Relaxed structures from a DFT study of an adlayer of atomic O on Al-terminated Al3Ti(110)

They can include metastable forms and reference structures, such as a clean host or a free molecule. Learned potentials proposed many of the starting structures, and made any amorphous part.

A slab (Al66O15Ti18), relaxed in rev-vdW-DF2 with the first 48 atoms held:
99
Lattice="10.842 0 0 -2.7105 12.9145 0 0 0 22.5" pbc="T T F"
Al 1.355 2.152 6
Al 4.066 2.152 6
Al 6.776 2.152 6
Al 9.487 2.152 6
Al -1.355 6.457 6
Al 1.355 6.457 6
Al 4.066 6.457 6
Al 6.776 6.457 6
Al -1.355 10.762 6
Al 1.355 10.762 6
Al 4.066 10.762 6
Al 6.776 10.762 6
Al 0 0 7.355
Ti 2.711 0 7.355
Al 5.421 0 7.355
Ti 8.132 0 7.355
Ti 0 4.305 7.355
Al 2.71 4.305 7.355
Ti 5.421 4.305 7.355
Al 8.132 4.305 7.355
Al 0 8.61 7.355
Ti 2.711 8.61 7.355
Al 5.421 8.61 7.355
Ti 8.131 8.61 7.355
Al 1.355 2.152 8.71
Al 4.066 2.152 8.71
Al 6.776 2.152 8.71
Al 9.487 2.152 8.71
Al -1.355 6.457 8.71
Al 1.355 6.457 8.71
Al 4.066 6.457 8.71
Al 6.776 6.457 8.71
Al -1.355 10.762 8.71
Al 1.355 10.762 8.71
Al 4.066 10.762 8.71
Al 6.776 10.762 8.71
Ti 0 0 10.066
Al 2.711 0 10.066
Ti 5.421 0 10.066
Al 8.132 0 10.066
Al 0 4.305 10.066
Ti 2.71 4.305 10.066
Al 5.421 4.305 10.066
Ti 8.132 4.305 10.066
Ti 0 8.61 10.066
Al 2.711 8.61 10.066
Ti 5.421 8.61 10.066
Al 8.131 8.61 10.066
Al -1.315 10.741 11.239
Al 4.076 2.196 11.409
Al 9.478 2.176 11.41
Al 1.402 6.413 11.368
Al 6.833 6.392 11.353
Al 4.096 10.815 11.396
Al 1.376 2.111 11.467
Al 6.816 2.196 11.462
Al -1.313 6.487 11.514
Al 4.102 6.467 11.462
Al 1.403 10.719 11.527
Al 6.805 10.76 11.551
Ti 0.087 12.829 12.625
Al 2.737 4.247 12.748
Al -2.585 12.84 12.711
Al 5.559 0.046 12.757
Ti 0.031 4.264 12.811
Ti 5.472 4.402 12.827
Al 8.117 4.382 12.752
Al 5.478 8.582 12.777
Ti 8.191 8.64 12.759
Al 0.072 8.714 12.843
Ti 2.71 8.497 12.875
Ti 5.461 12.89 12.899
O 4.017 2.871 13.245
O -1.281 12.095 13.763
O 6.782 7.983 13.915
O -1.286 9.319 13.923
Al 1.098 6.538 13.978
O 4.29 9.154 13.991
O 4.147 0.205 14.139
Al 9.506 2.293 14.118
Al 3.866 6.153 14.139
O 9.999 0.46 14.21
Al 3.97 10.88 14.227
Al 6.95 2.275 14.264
Al 6.977 6.281 14.483
Al 1.273 2.993 14.653
Al 9.635 5.439 14.727
O 5.394 5.578 14.737
O 2.589 7.183 14.719
Al 4.068 1.956 14.834
O 5.293 11.842 14.852
Al -1.234 10.759 15.02
Al 1.671 11.458 15.005
Al 6.962 11.891 15.148
O 5.66 2.201 15.415
O 2.52 2.24 15.544
O 8.312 6.118 15.57
O 0.292 10.886 15.789
O 8.12 10.953 15.889

A slab (Al66O18Ti18), relaxed in rev-vdW-DF2 with the first 48 atoms held:
102
Lattice="10.842 0 0 -2.7105 12.9145 0 0 0 22.5" pbc="T T F"
Al 1.355 2.152 6
Al 4.066 2.152 6
Al 6.776 2.152 6
Al 9.487 2.152 6
Al -1.355 6.457 6
Al 1.355 6.457 6
Al 4.066 6.457 6
Al 6.776 6.457 6
Al -1.355 10.762 6
Al 1.355 10.762 6
Al 4.066 10.762 6
Al 6.776 10.762 6
Al 0 0 7.355
Ti 2.711 0 7.355
Al 5.421 0 7.355
Ti 8.132 0 7.355
Ti 0 4.305 7.355
Al 2.71 4.305 7.355
Ti 5.421 4.305 7.355
Al 8.132 4.305 7.355
Al 0 8.61 7.355
Ti 2.711 8.61 7.355
Al 5.421 8.61 7.355
Ti 8.131 8.61 7.355
Al 1.355 2.152 8.71
Al 4.066 2.152 8.71
Al 6.776 2.152 8.71
Al 9.487 2.152 8.71
Al -1.355 6.457 8.71
Al 1.355 6.457 8.71
Al 4.066 6.457 8.71
Al 6.776 6.457 8.71
Al -1.355 10.762 8.71
Al 1.355 10.762 8.71
Al 4.066 10.762 8.71
Al 6.776 10.762 8.71
Ti 0 0 10.066
Al 2.711 0 10.066
Ti 5.421 0 10.066
Al 8.132 0 10.066
Al 0 4.305 10.066
Ti 2.71 4.305 10.066
Al 5.421 4.305 10.066
Ti 8.132 4.305 10.066
Ti 0 8.61 10.066
Al 2.711 8.61 10.066
Ti 5.421 8.61 10.066
Al 8.131 8.61 10.066
Al 4.112 2.147 11.228
Al -1.27 10.746 11.238
Al 9.509 2.152 11.428
Al 1.39 6.452 11.439
Al 6.784 6.546 11.414
Al 6.825 10.731 11.445
Al 4.106 10.769 11.361
Al 1.405 2.14 11.508
Al 6.819 2.161 11.499
Al -1.308 6.461 11.461
Al 4.1 6.464 11.521
Al 1.422 10.775 11.5
Ti 2.866 0.033 12.704
Al 2.836 4.256 12.685
Ti 5.553 4.255 12.725
Ti 8.304 8.658 12.71
Al -2.485 12.904 12.675
Al 5.52 0.11 12.8
Al 0.156 8.597 12.811
Ti 2.802 8.671 12.78
Ti 5.383 12.877 12.846
Ti 0.026 4.239 12.881
Al 8.256 4.31 12.866
Al 5.443 8.775 12.883
O 6.742 7.482 13.188
O 6.842 10.098 13.365
O 4.117 3.497 13.726
O -1.184 9.46 13.757
O -1.19 12.142 13.752
O 4.159 0.717 13.897
O 6.853 4.914 13.939
O 9.892 0.123 14.038
Al 3.869 10.821 13.992
Al 9.516 2.01 14.12
O 1.75 4.589 14.128
Al -1.154 6.37 14.188
Al 1.439 6.498 14.312
Al 7.007 1.907 14.381
Al 6.835 6.53 14.792
Al 1.603 9.711 14.837
Al 6.878 11.308 14.797
O 5.173 11.641 14.82
Al 4.221 2.172 14.997
O -0.133 2.94 14.979
Al 3.864 7.406 15.019
Al -1.14 10.791 15.019
Al 1.51 3.226 15.264
O 8.45 6.823 15.287
O 5.833 2.22 15.57
O 5.403 6.965 15.601
O 2.422 6.749 15.73
O 0.426 10.569 15.709
O 8.178 10.913 15.801
O 2.772 2.356 15.915

A slab (Al66O18Ti18), relaxed in rev-vdW-DF2 with the first 48 atoms held:
102
Lattice="10.842 0 0 -2.7105 12.9145 0 0 0 22.5" pbc="T T F"
Al 1.355 2.152 6
Al 4.066 2.152 6
Al 6.776 2.152 6
Al 9.487 2.152 6
Al -1.355 6.457 6
Al 1.355 6.457 6
Al 4.066 6.457 6
Al 6.776 6.457 6
Al -1.355 10.762 6
Al 1.355 10.762 6
Al 4.066 10.762 6
Al 6.776 10.762 6
Al 0 0 7.355
Ti 2.711 0 7.355
Al 5.421 0 7.355
Ti 8.132 0 7.355
Ti 0 4.305 7.355
Al 2.71 4.305 7.355
Ti 5.421 4.305 7.355
Al 8.132 4.305 7.355
Al 0 8.61 7.355
Ti 2.711 8.61 7.355
Al 5.421 8.61 7.355
Ti 8.131 8.61 7.355
Al 1.355 2.152 8.71
Al 4.066 2.152 8.71
Al 6.776 2.152 8.71
Al 9.487 2.152 8.71
Al -1.355 6.457 8.71
Al 1.355 6.457 8.71
Al 4.066 6.457 8.71
Al 6.776 6.457 8.71
Al -1.355 10.762 8.71
Al 1.355 10.762 8.71
Al 4.066 10.762 8.71
Al 6.776 10.762 8.71
Ti 0 0 10.066
Al 2.711 0 10.066
Ti 5.421 0 10.066
Al 8.132 0 10.066
Al 0 4.305 10.066
Ti 2.71 4.305 10.066
Al 5.421 4.305 10.066
Ti 8.132 4.305 10.066
Ti 0 8.61 10.066
Al 2.711 8.61 10.066
Ti 5.421 8.61 10.066
Al 8.131 8.61 10.066
Al 6.829 6.392 11.317
Al -1.333 10.759 11.257
Al 4.08 2.207 11.386
Al 9.474 2.175 11.419
Al -1.335 6.465 11.415
Al 1.39 6.481 11.362
Al 4.083 10.771 11.443
Al 1.376 2.12 11.548
Al 6.801 2.176 11.47
Al 4.114 6.481 11.509
Al 1.343 10.693 11.536
Al 6.834 10.794 11.582
Ti 0.04 4.34 12.622
Al 2.796 4.34 12.622
Ti 2.683 8.57 12.701
Al 5.606 8.609 12.728
Ti 8.303 8.628 12.698
Ti 0.089 12.829 12.714
Al 0.074 0.009 12.763
Al 5.548 0.045 12.817
Al 8.221 4.427 12.777
Ti 5.557 4.464 12.888
Ti 5.431 12.891 12.873
Al 0.06 8.027 13.341
O 4.014 3.231 13.367
O -1.343 12.013 13.684
O 6.944 7.923 13.837
O 4.147 0.538 13.9
O -1.254 9.159 13.967
O 1.728 4.664 14.077
Al 6.955 2.19 14.229
Al 9.523 2.368 14.184
O 4.541 8.78 14.229
Al 4.06 10.615 14.176
O 9.998 0.531 14.332
Al 7.119 6.228 14.445
O 5.414 5.761 14.53
Al 1.53 10.124 14.5
Al 1.725 6.461 14.553
O -0.04 6.576 14.678
Al 4.19 7.025 14.651
Al 4.076 2.108 14.836
Al 1.253 3.11 14.883
O 5.253 11.699 14.88
Al 9.639 5.244 15.032
Al -1.245 10.694 14.966
Al 6.932 11.869 15.131
O 5.685 2.402 15.371
O -0.415 3.578 15.419
O 2.538 2.285 15.604
O 0.36 10.746 15.566
O 8.213 5.882 15.722
O 2.928 6.7 15.762
O 8.122 10.93 15.837

A slab (Al66O18Ti18), relaxed in rev-vdW-DF2 with the first 48 atoms held:
102
Lattice="10.842 0 0 -2.7105 12.9145 0 0 0 22.5" pbc="T T F"
Al 1.355 2.152 6
Al 4.066 2.152 6
Al 6.776 2.152 6
Al 9.487 2.152 6
Al -1.355 6.457 6
Al 1.355 6.457 6
Al 4.066 6.457 6
Al 6.776 6.457 6
Al -1.355 10.762 6
Al 1.355 10.762 6
Al 4.066 10.762 6
Al 6.776 10.762 6
Al 0 0 7.355
Ti 2.711 0 7.355
Al 5.421 0 7.355
Ti 8.132 0 7.355
Ti 0 4.305 7.355
Al 2.71 4.305 7.355
Ti 5.421 4.305 7.355
Al 8.132 4.305 7.355
Al 0 8.61 7.355
Ti 2.711 8.61 7.355
Al 5.421 8.61 7.355
Ti 8.131 8.61 7.355
Al 1.355 2.152 8.71
Al 4.066 2.152 8.71
Al 6.776 2.152 8.71
Al 9.487 2.152 8.71
Al -1.355 6.457 8.71
Al 1.355 6.457 8.71
Al 4.066 6.457 8.71
Al 6.776 6.457 8.71
Al -1.355 10.762 8.71
Al 1.355 10.762 8.71
Al 4.066 10.762 8.71
Al 6.776 10.762 8.71
Ti 0 0 10.066
Al 2.711 0 10.066
Ti 5.421 0 10.066
Al 8.132 0 10.066
Al 0 4.305 10.066
Ti 2.71 4.305 10.066
Al 5.421 4.305 10.066
Ti 8.132 4.305 10.066
Ti 0 8.61 10.066
Al 2.711 8.61 10.066
Ti 5.421 8.61 10.066
Al 8.131 8.61 10.066
Al 4.099 2.139 11.24
Al 6.808 6.445 11.24
Al -1.323 10.749 11.24
Al 9.505 2.166 11.41
Al 1.373 6.472 11.41
Al 4.083 10.777 11.412
Al 1.396 2.164 11.55
Al 6.8 2.163 11.5
Al -1.332 6.469 11.499
Al 1.378 10.774 11.499
Al 6.816 10.774 11.549
Al 4.107 6.471 11.555
Ti 2.821 0 12.725
Al 2.805 4.288 12.701
Ti 5.533 4.304 12.726
Al 5.513 8.594 12.702
Ti 8.241 8.609 12.726
Al -2.617 12.898 12.701
Al 5.51 0.077 12.844
Ti 0.006 4.26 12.824
Al 8.22 4.383 12.844
Ti 2.715 8.564 12.822
Al 0.087 8.691 12.844
Ti 5.428 12.868 12.825
O 4.099 3.536 13.731
O 6.808 7.84 13.731
O -1.322 12.146 13.731
O 4.109 0.769 13.873
O 6.821 5.073 13.874
O -1.315 9.382 13.874
Al 9.452 2.266 14.128
Al 1.319 6.57 14.127
Al 4.033 10.875 14.134
O 9.97 0.489 14.213
O 1.836 4.792 14.211
O 4.548 9.099 14.213
Al 6.956 1.988 14.324
Al -1.177 6.294 14.325
Al 1.538 10.596 14.328
O -0.176 3.22 14.947
O 2.532 7.523 14.946
O 5.248 11.832 14.948
Al 4.185 2.204 14.991
Al 6.895 6.509 14.991
Al -1.235 10.817 14.992
Al 1.509 3.286 15.125
Al 4.219 7.583 15.109
Al 6.932 11.9 15.13
O 5.801 2.239 15.557
O 8.511 6.545 15.559
O 0.38 10.849 15.559
O 2.709 2.394 15.872
O 5.415 6.694 15.868
O 8.133 11.008 15.877

A slab (Al66O21Ti18), relaxed in rev-vdW-DF2 with the first 48 atoms held:
105
Lattice="10.842 0 0 -2.7105 12.9145 0 0 0 22.5" pbc="T T F"
Al 1.355 2.152 6
Al 4.066 2.152 6
Al 6.776 2.152 6
Al 9.487 2.152 6
Al -1.355 6.457 6
Al 1.355 6.457 6
Al 4.066 6.457 6
Al 6.776 6.457 6
Al -1.355 10.762 6
Al 1.355 10.762 6
Al 4.066 10.762 6
Al 6.776 10.762 6
Al 0 0 7.355
Ti 2.711 0 7.355
Al 5.421 0 7.355
Ti 8.132 0 7.355
Ti 0 4.305 7.355
Al 2.71 4.305 7.355
Ti 5.421 4.305 7.355
Al 8.132 4.305 7.355
Al 0 8.61 7.355
Ti 2.711 8.61 7.355
Al 5.421 8.61 7.355
Ti 8.131 8.61 7.355
Al 1.355 2.152 8.71
Al 4.066 2.152 8.71
Al 6.776 2.152 8.71
Al 9.487 2.152 8.71
Al -1.355 6.457 8.71
Al 1.355 6.457 8.71
Al 4.066 6.457 8.71
Al 6.776 6.457 8.71
Al -1.355 10.762 8.71
Al 1.355 10.762 8.71
Al 4.066 10.762 8.71
Al 6.776 10.762 8.71
Ti 0 0 10.066
Al 2.711 0 10.066
Ti 5.421 0 10.066
Al 8.132 0 10.066
Al 0 4.305 10.066
Ti 2.71 4.305 10.066
Al 5.421 4.305 10.066
Ti 8.132 4.305 10.066
Ti 0 8.61 10.066
Al 2.711 8.61 10.066
Ti 5.421 8.61 10.066
Al 8.131 8.61 10.066
Al -1.317 6.469 11.29
Al 6.643 6.483 11.273
Al -1.464 10.78 11.344
Al 1.415 10.786 11.346
Al 4.004 2.149 11.413
Al 6.753 2.137 11.384
Al 9.476 2.133 11.419
Al 1.335 6.492 11.405
Al 4.043 6.464 11.445
Al 4.081 10.781 11.446
Al 1.268 2.153 11.498
Al 6.78 10.763 11.47
Ti 8.055 8.416 12.641
Al 10.803 0.062 12.717
Ti 5.384 4.286 12.688
Al 2.415 4.361 12.658
Al 5.363 8.557 12.763
Ti 8.217 0.047 12.945
Al 5.346 0.227 12.878
Ti -0.227 4.399 12.896
Ti -0.104 12.809 12.929
Al 7.996 5.037 12.97
Ti 2.778 8.591 12.995
Al -0.137 9.237 13.029
O 3.963 1.507 13.373
Al 7.259 2.596 13.889
O 8.078 6.631 13.936
O 8.783 3.682 14.031
O 3.673 4.447 14.006
Al 0.954 6.628 13.979
O 0.08 10.854 13.955
Al 3.886 10.9 14.051
O 6.622 8.78 14.214
Al 4.075 6.283 14.311
Al 7.016 10.635 14.329
Al 9.737 2.042 14.411
O -0.225 8.026 14.398
O 2.621 12.203 14.456
O 8.14 1.238 14.597
O 5.798 3.23 14.572
O 2.533 7.063 14.567
O 5.454 11.393 14.596
Al 4.121 2.79 14.74
O -0.253 5.506 14.669
O 2.691 9.693 14.675
O 1.899 0.122 14.874
Al -1.377 6.826 15.157
Al 1.519 10.935 15.167
O 5.418 6.457 15.348
Al 6.914 7.277 15.294
O 8.295 10.744 15.456
Al -0.962 11.348 15.495
Al 1.592 1.671 15.606
O -0.013 2.174 15.722
O 3.023 2.484 15.992
O 8.3 7.274 16.343
O 0.437 11.063 16.486

A slab (Al66O21Ti18), relaxed in rev-vdW-DF2 with the first 48 atoms held:
105
Lattice="10.842 0 0 -2.7105 12.9145 0 0 0 22.5" pbc="T T F"
Al 1.355 2.152 6
Al 4.066 2.152 6
Al 6.776 2.152 6
Al 9.487 2.152 6
Al -1.355 6.457 6
Al 1.355 6.457 6
Al 4.066 6.457 6
Al 6.776 6.457 6
Al -1.355 10.762 6
Al 1.355 10.762 6
Al 4.066 10.762 6
Al 6.776 10.762 6
Al 0 0 7.355
Ti 2.711 0 7.355
Al 5.421 0 7.355
Ti 8.132 0 7.355
Ti 0 4.305 7.355
Al 2.71 4.305 7.355
Ti 5.421 4.305 7.355
Al 8.132 4.305 7.355
Al 0 8.61 7.355
Ti 2.711 8.61 7.355
Al 5.421 8.61 7.355
Ti 8.131 8.61 7.355
Al 1.355 2.152 8.71
Al 4.066 2.152 8.71
Al 6.776 2.152 8.71
Al 9.487 2.152 8.71
Al -1.355 6.457 8.71
Al 1.355 6.457 8.71
Al 4.066 6.457 8.71
Al 6.776 6.457 8.71
Al -1.355 10.762 8.71
Al 1.355 10.762 8.71
Al 4.066 10.762 8.71
Al 6.776 10.762 8.71
Ti 0 0 10.066
Al 2.711 0 10.066
Ti 5.421 0 10.066
Al 8.132 0 10.066
Al 0 4.305 10.066
Ti 2.71 4.305 10.066
Al 5.421 4.305 10.066
Ti 8.132 4.305 10.066
Ti 0 8.61 10.066
Al 2.711 8.61 10.066
Ti 5.421 8.61 10.066
Al 8.131 8.61 10.066
Al -1.334 6.457 11.292
Al 6.635 6.497 11.287
Al -1.409 10.771 11.325
Al 1.444 10.813 11.336
Al 4.001 2.147 11.409
Al 6.758 2.137 11.387
Al 9.479 2.121 11.414
Al 1.32 6.507 11.369
Al 1.263 2.16 11.502
Al 4.026 6.459 11.467
Al 6.814 10.749 11.487
Al 4.104 10.753 11.453
Al 10.811 0.042 12.713
Ti 5.374 4.268 12.679
Al 2.404 4.362 12.667
Ti 8.177 8.44 12.716
Al 5.351 8.522 12.788
Al 5.355 0.247 12.876
Ti -0.252 4.39 12.873
Ti -0.092 12.818 12.923
Ti 8.222 0.04 12.956
Al 7.978 5.021 12.964
Ti 2.705 8.587 12.979
Al 0.013 9.206 13.021
O 3.975 1.523 13.375
Al 7.285 2.604 13.892
Al 1.097 6.531 13.9
O 0.082 10.881 13.92
O 8.837 3.691 14.009
O 3.686 4.437 14.005
O 7.876 6.498 14.007
Al 3.864 10.885 14.047
O -1.173 8.395 14.085
O 6.585 8.783 14.229
Al 9.771 2.024 14.378
Al 4.055 6.274 14.379
Al 6.973 10.619 14.371
O 2.622 12.217 14.446
O 8.166 1.251 14.601
O 5.822 3.237 14.574
O -0.293 5.787 14.648
O 5.424 11.416 14.584
O 2.536 7.034 14.7
O 2.667 9.704 14.689
Al 4.146 2.794 14.753
O 1.924 0.133 14.865
Al 9.299 6.947 15.095
Al 1.506 10.961 15.157
Al 6.813 7.27 15.349
O 5.326 6.464 15.484
O 8.231 10.873 15.483
Al -0.986 11.346 15.461
Al 1.626 1.674 15.612
O 0.036 2.232 15.667
O 3.062 2.473 16.012
O 8.209 7.338 16.37
O 0.402 11.035 16.46

A slab (Al66O21Ti18), relaxed in rev-vdW-DF2 with the first 48 atoms held:
105
Lattice="10.842 0 0 -2.7105 12.9145 0 0 0 22.5" pbc="T T F"
Al 1.355 2.152 6
Al 4.066 2.152 6
Al 6.776 2.152 6
Al 9.487 2.152 6
Al -1.355 6.457 6
Al 1.355 6.457 6
Al 4.066 6.457 6
Al 6.776 6.457 6
Al -1.355 10.762 6
Al 1.355 10.762 6
Al 4.066 10.762 6
Al 6.776 10.762 6
Al 0 0 7.355
Ti 2.711 0 7.355
Al 5.421 0 7.355
Ti 8.132 0 7.355
Ti 0 4.305 7.355
Al 2.71 4.305 7.355
Ti 5.421 4.305 7.355
Al 8.132 4.305 7.355
Al 0 8.61 7.355
Ti 2.711 8.61 7.355
Al 5.421 8.61 7.355
Ti 8.131 8.61 7.355
Al 1.355 2.152 8.71
Al 4.066 2.152 8.71
Al 6.776 2.152 8.71
Al 9.487 2.152 8.71
Al -1.355 6.457 8.71
Al 1.355 6.457 8.71
Al 4.066 6.457 8.71
Al 6.776 6.457 8.71
Al -1.355 10.762 8.71
Al 1.355 10.762 8.71
Al 4.066 10.762 8.71
Al 6.776 10.762 8.71
Ti 0 0 10.066
Al 2.711 0 10.066
Ti 5.421 0 10.066
Al 8.132 0 10.066
Al 0 4.305 10.066
Ti 2.71 4.305 10.066
Al 5.421 4.305 10.066
Ti 8.132 4.305 10.066
Ti 0 8.61 10.066
Al 2.711 8.61 10.066
Ti 5.421 8.61 10.066
Al 8.131 8.61 10.066
Al -1.273 6.511 11.34
Al 6.682 6.475 11.296
Al -1.45 10.762 11.282
Al 1.438 10.768 11.284
Al 4.037 2.143 11.449
Al 6.735 2.119 11.392
Al 1.282 2.214 11.353
Al 9.441 2.191 11.44
Al 1.371 6.397 11.422
Al 4.088 10.796 11.454
Al 6.776 10.765 11.488
Al 4.02 6.479 11.561
Ti 5.495 4.322 12.635
Ti 8.06 8.485 12.672
Ti 8.146 0.055 12.807
Al 2.561 4.304 12.802
Al 5.341 8.581 12.78
Ti 2.719 8.716 12.808
Ti -0.047 12.685 12.778
Al 8.068 12.907 12.797
Ti -0.086 4.287 12.887
Al -0.104 9.034 12.888
Al 5.389 0.251 12.992
Al 8.118 5.105 13.111
O 3.907 1.406 13.327
O 1.113 8.003 13.697
O 0.059 10.843 13.758
O 1.282 0.671 13.858
O 6.927 4.021 13.921
O 7.879 6.682 14.032
Al 9.391 1.877 14.133
O 4.067 4.185 14.115
Al 3.82 10.998 14.089
Al 1.208 6.336 14.335
O -1.33 8.745 14.281
O 6.459 8.906 14.274
Al 6.811 10.759 14.311
Al 6.917 2.256 14.396
Al 1.349 2.36 14.522
O 2.411 12.121 14.499
O 2.814 9.646 14.65
O -0.26 3.031 14.66
O 5.328 11.624 14.655
O -0.415 5.901 14.781
Al 4.062 2.44 14.914
Al 4.05 5.827 14.959
Al 1.433 10.718 15.071
Al 9.277 7.136 15.152
Al -1.148 10.316 15.244
O 8.196 11.11 15.246
O 2.485 6.181 15.448
Al 6.793 7.437 15.386
O 5.62 2.096 15.487
O 5.423 6.489 15.641
O 2.563 2.415 15.708
O 0.243 10.381 16.26
O 8.186 7.621 16.398

A slab (Al66O24Ti18), relaxed in rev-vdW-DF2 with the first 48 atoms held:
108
Lattice="10.842 0 0 -2.7105 12.9145 0 0 0 22.5" pbc="T T F"
Al 1.355 2.152 6
Al 4.066 2.152 6
Al 6.776 2.152 6
Al 9.487 2.152 6
Al -1.355 6.457 6
Al 1.355 6.457 6
Al 4.066 6.457 6
Al 6.776 6.457 6
Al -1.355 10.762 6
Al 1.355 10.762 6
Al 4.066 10.762 6
Al 6.776 10.762 6
Al 0 0 7.355
Ti 2.711 0 7.355
Al 5.421 0 7.355
Ti 8.132 0 7.355
Ti 0 4.305 7.355
Al 2.71 4.305 7.355
Ti 5.421 4.305 7.355
Al 8.132 4.305 7.355
Al 0 8.61 7.355
Ti 2.711 8.61 7.355
Al 5.421 8.61 7.355
Ti 8.131 8.61 7.355
Al 1.355 2.152 8.71
Al 4.066 2.152 8.71
Al 6.776 2.152 8.71
Al 9.487 2.152 8.71
Al -1.355 6.457 8.71
Al 1.355 6.457 8.71
Al 4.066 6.457 8.71
Al 6.776 6.457 8.71
Al -1.355 10.762 8.71
Al 1.355 10.762 8.71
Al 4.066 10.762 8.71
Al 6.776 10.762 8.71
Ti 0 0 10.066
Al 2.711 0 10.066
Ti 5.421 0 10.066
Al 8.132 0 10.066
Al 0 4.305 10.066
Ti 2.71 4.305 10.066
Al 5.421 4.305 10.066
Ti 8.132 4.305 10.066
Ti 0 8.61 10.066
Al 2.711 8.61 10.066
Ti 5.421 8.61 10.066
Al 8.131 8.61 10.066
Al 9.478 2.138 11.285
Al -1.329 6.519 11.341
Al 1.353 6.532 11.313
Al 6.743 6.467 11.343
Al -1.437 10.755 11.313
Al 1.419 10.764 11.292
Al 1.275 2.133 11.406
Al 4.049 2.152 11.394
Al 6.801 2.185 11.426
Al 4.021 6.449 11.481
Al 6.756 10.732 11.497
Al 4.071 10.818 11.496
Al 2.338 4.35 12.549
Ti 8.325 0.061 12.683
Al 5.286 8.545 12.688
Ti 8.066 8.484 12.663
Ti 0.003 12.801 12.718
Ti 5.574 4.472 12.921
Ti 2.682 8.668 12.851
Al -0.155 8.967 12.914
Al 5.411 0.284 12.96
Ti -0.262 3.785 13.248
Al 8.21 5.289 13.243
O 6.909 1.333 13.288
O 3.957 1.497 13.263
O 1.021 5.146 13.548
Al -2.563 12.484 13.466
O 1.019 7.812 13.566
O 0.08 10.781 13.69
O 3.553 4.323 13.855
O 9.526 0.403 14.105
O 6.478 8.648 14.153
Al 3.841 10.933 14.195
O 1.596 0.315 14.257
Al 3.844 6.138 14.271
Al 7.254 2.789 14.414
O -1.37 8.747 14.435
Al 6.567 10.483 14.383
O 2.502 12.213 14.493
O 5.605 3.219 14.621
O 2.604 9.688 14.569
O 0.057 2.665 14.651
Al 3.949 2.732 14.67
O 5.505 5.923 14.652
Al 1.132 6.504 14.812
O 8.166 11.111 14.759
Al 6.758 7.029 14.969
Al 1.386 10.896 15.038
Al -1.121 10.425 15.122
O 5.199 11.033 15.228
O 2.72 6.633 15.413
Al 9.245 7.233 15.454
Al 1.361 1.548 15.589
Al 9.669 1.535 15.565
O 8.185 2.329 15.741
O 2.864 2.286 15.874
O -0.202 6.411 15.855
O 0.159 10.691 16.234
O 7.765 7.352 16.304
O 0.083 0.963 16.58

A slab (Al66O24Ti18), relaxed in rev-vdW-DF2 with the first 48 atoms held:
108
Lattice="10.842 0 0 -2.7105 12.9145 0 0 0 22.5" pbc="T T F"
Al 1.355 2.152 6
Al 4.066 2.152 6
Al 6.776 2.152 6
Al 9.487 2.152 6
Al -1.355 6.457 6
Al 1.355 6.457 6
Al 4.066 6.457 6
Al 6.776 6.457 6
Al -1.355 10.762 6
Al 1.355 10.762 6
Al 4.066 10.762 6
Al 6.776 10.762 6
Al 0 0 7.355
Ti 2.711 0 7.355
Al 5.421 0 7.355
Ti 8.132 0 7.355
Ti 0 4.305 7.355
Al 2.71 4.305 7.355
Ti 5.421 4.305 7.355
Al 8.132 4.305 7.355
Al 0 8.61 7.355
Ti 2.711 8.61 7.355
Al 5.421 8.61 7.355
Ti 8.131 8.61 7.355
Al 1.355 2.152 8.71
Al 4.066 2.152 8.71
Al 6.776 2.152 8.71
Al 9.487 2.152 8.71
Al -1.355 6.457 8.71
Al 1.355 6.457 8.71
Al 4.066 6.457 8.71
Al 6.776 6.457 8.71
Al -1.355 10.762 8.71
Al 1.355 10.762 8.71
Al 4.066 10.762 8.71
Al 6.776 10.762 8.71
Ti 0 0 10.066
Al 2.711 0 10.066
Ti 5.421 0 10.066
Al 8.132 0 10.066
Al 0 4.305 10.066
Ti 2.71 4.305 10.066
Al 5.421 4.305 10.066
Ti 8.132 4.305 10.066
Ti 0 8.61 10.066
Al 2.711 8.61 10.066
Ti 5.421 8.61 10.066
Al 8.131 8.61 10.066
Al 1.297 2.155 11.281
Al 4.021 2.197 11.348
Al 9.477 6.439 11.306
Al 6.614 6.464 11.267
Al 6.729 2.153 11.37
Al 9.415 2.18 11.435
Al 4.01 6.486 11.387
Al 4.094 10.723 11.4
Al 6.798 10.731 11.449
Al 1.271 6.49 11.512
Al 1.273 10.816 11.485
Al -1.402 10.8 11.709
Ti 2.6 0.203 12.611
Al 2.443 4.287 12.682
Ti 5.346 4.257 12.671
Ti 8.018 8.35 12.679
Al 5.308 8.527 12.737
Al 5.329 0.207 12.787
Al 10.785 0.241 12.775
Al -0.008 8.717 12.824
Ti -0.282 4.323 12.911
Ti 8.214 0.074 12.977
Al 7.918 5.03 12.995
O 4.021 9.788 13.183
O 4.104 7.245 13.349
O 1.317 9.872 13.428
O 4.006 1.427 13.451
O 1.305 3.218 13.631
Al 7.105 2.598 13.835
O 3.679 4.505 14.037
O 7.94 6.575 14.027
Ti 2.667 8.483 14.036
O 8.643 3.655 14.083
O 1.269 0.467 14.212
Al 0.867 6.486 14.153
Al 6.989 10.529 14.179
O 6.455 8.723 14.27
O 2.788 12.139 14.322
O -0.337 7.915 14.45
O 5.729 3.281 14.63
Al 4.029 10.897 14.622
O 5.597 11.544 14.578
O 7.88 1.224 14.658
Al 9.42 2.088 14.673
Al 4.087 2.73 14.763
O -0.388 5.402 14.776
Al 3.96 6.119 14.808
Al 1.526 10.957 14.891
Al -1.262 11.67 14.855
Al 1.345 2.13 15.121
O 2.352 6.847 15.122
Al 9.348 6.749 15.223
O 8.214 10.806 15.325
Al 6.819 7.255 15.406
O 2.851 9.859 15.492
O 5.356 6.42 15.709
O 0.196 11.542 15.712
O -0.207 2.162 15.835
O 2.863 2.387 15.874
O 8.228 7.279 16.416
